Relaxed structures from a DFT study of the aqueous cleavage of the Ge-Ge bond of GeH(GeH3)F-GeH3 (a cluster model of germanium) by F⁻; 3 further explicit waters

They can include metastable forms and fragments. Learned potentials proposed many of the starting structures.

The reactants' complex (2 F, 3 Ge, 13 H and 3 O atoms, charge -1, singlet), relaxed in B3LYP-D4 in a continuum of water:
21
pbc="F F F"
F 1.138 -0.295 -1.488
Ge 1.695 1.119 -0.434
Ge 3.443 0.12 0.945
Ge -0.341 1.874 0.681
F -2.524 -1.912 -0.644
O -3.723 -0.371 1.045
O -0.076 -2.309 0.192
O -1.544 -0.355 -2.508
H 2.217 2.089 -1.517
H 4.101 1.227 1.789
H 2.811 -0.932 1.874
H 4.501 -0.547 0.047
H -1.433 2.193 -0.353
H -0.001 3.143 1.486
H -0.83 0.776 1.641
H -3.035 0.231 1.366
H -3.251 -0.965 0.393
H -1.018 -2.183 -0.105
H 0.427 -1.688 -0.362
H -1.945 -0.946 -1.815
H -0.615 -0.269 -2.233

The products' complex (2 F, 3 Ge, 13 H and 3 O atoms, charge -1, singlet), relaxed in B3LYP-D4 in a continuum of water:
21
pbc="F F F"
F -2.525 0.838 -0.894
Ge -1.851 -0.293 0.518
Ge -0.755 -1.861 -0.99
Ge 0.989 2.359 -1.967
F -1.13 -1.298 2.072
O -0.882 1.132 1.152
O 1.406 -2.022 2.214
O 1.844 0.674 1.425
H -3.255 -0.43 1.132
H 0.773 -1.776 -0.818
H -1.201 -3.298 -0.645
H -1.108 -1.576 -2.463
H 0.839 2.919 -3.394
H 2.448 2.524 -1.508
H 0.062 3.14 -1.02
H -0.998 1.873 0.535
H 0.608 0.871 -1.958
H 0.44 -1.805 2.161
H 1.571 -2.583 1.441
H 1.838 -0.267 1.699
H 0.887 0.877 1.308

An intermediate (2 F, 3 Ge, 13 H and 3 O atoms, charge -1, singlet), relaxed in B3LYP-D4 in a continuum of water:
21
pbc="F F F"
F -1.938 -2.121 2.324
Ge -0.556 -1.201 1.364
Ge -1.918 -0.632 -0.575
Ge -0.086 0.473 3.067
F 1.105 -0.22 0.291
O 1.447 1.25 -3.148
O 0.771 2.229 -0.581
O 1.672 -1.336 -2.011
H 0.346 -2.446 1.28
H -3.371 -1.122 -0.388
H -1.357 -1.271 -1.863
H -1.952 0.897 -0.777
H -0.983 0.286 4.311
H 1.389 0.398 3.517
H -0.339 1.884 2.499
H 1.548 0.313 -2.87
H 1.194 1.699 -2.311
H -0.184 2.385 -0.555
H 0.88 1.317 -0.201
H 1.461 -0.957 -1.117
H 0.873 -1.827 -2.257

An intermediate (2 F, 3 Ge, 13 H and 3 O atoms, charge -1, singlet), relaxed in B3LYP-D4 in a continuum of water:
21
pbc="F F F"
F 1.427 -0.713 1.081
Ge 2.101 -0.317 -0.561
Ge 1.136 -1.627 -2.373
Ge -2.528 -0.503 -0.253
F 3.549 -1.455 -0.227
O 0.382 1.081 -0.715
O -0.519 0.399 2.707
O 0.23 2.732 1.446
H 2.916 0.976 -0.488
H 2.297 -2.224 -3.188
H 0.252 -0.738 -3.259
H 0.306 -2.751 -1.734
H -4.042 -0.184 -0.662
H -2.82 -0.397 1.329
H -2.714 -2.092 -0.291
H 0.355 1.748 0.023
H -0.509 0.62 -0.676
H -1.361 0.15 2.281
H 0.157 -0.066 2.173
H -0.116 1.994 2.007
H -0.5 3.366 1.379

A reactant or product on its own (1 F, 3 Ge and 7 H atoms, singlet), relaxed in B3LYP-D4 in a continuum of water:
11
pbc="F F F"
F 1.054 2.004 -0.626
Ge 0.324 0.703 0.434
Ge -2.019 0.605 -0.248
Ge 1.699 -1.27 0.008
H 0.53 1.302 1.844
H -2.104 0.18 -1.725
H -2.745 -0.435 0.626
H -2.685 1.982 -0.069
H 3.18 -0.958 0.292
H 1.537 -1.699 -1.462
H 1.228 -2.412 0.928

A reactant or product on its own (2 F, 2 Ge and 4 H atoms, singlet), relaxed in B3LYP-D4 in a continuum of water:
8
pbc="F F F"
F 1.686 1.665 -0.081
Ge -0.024 1.128 0.013
F -0.552 1.63 -1.627
Ge -0.096 -1.309 0.166
H -0.685 2.15 0.949
H 0.65 -1.853 -1.06
H 0.596 -1.698 1.478
H -1.575 -1.714 0.162
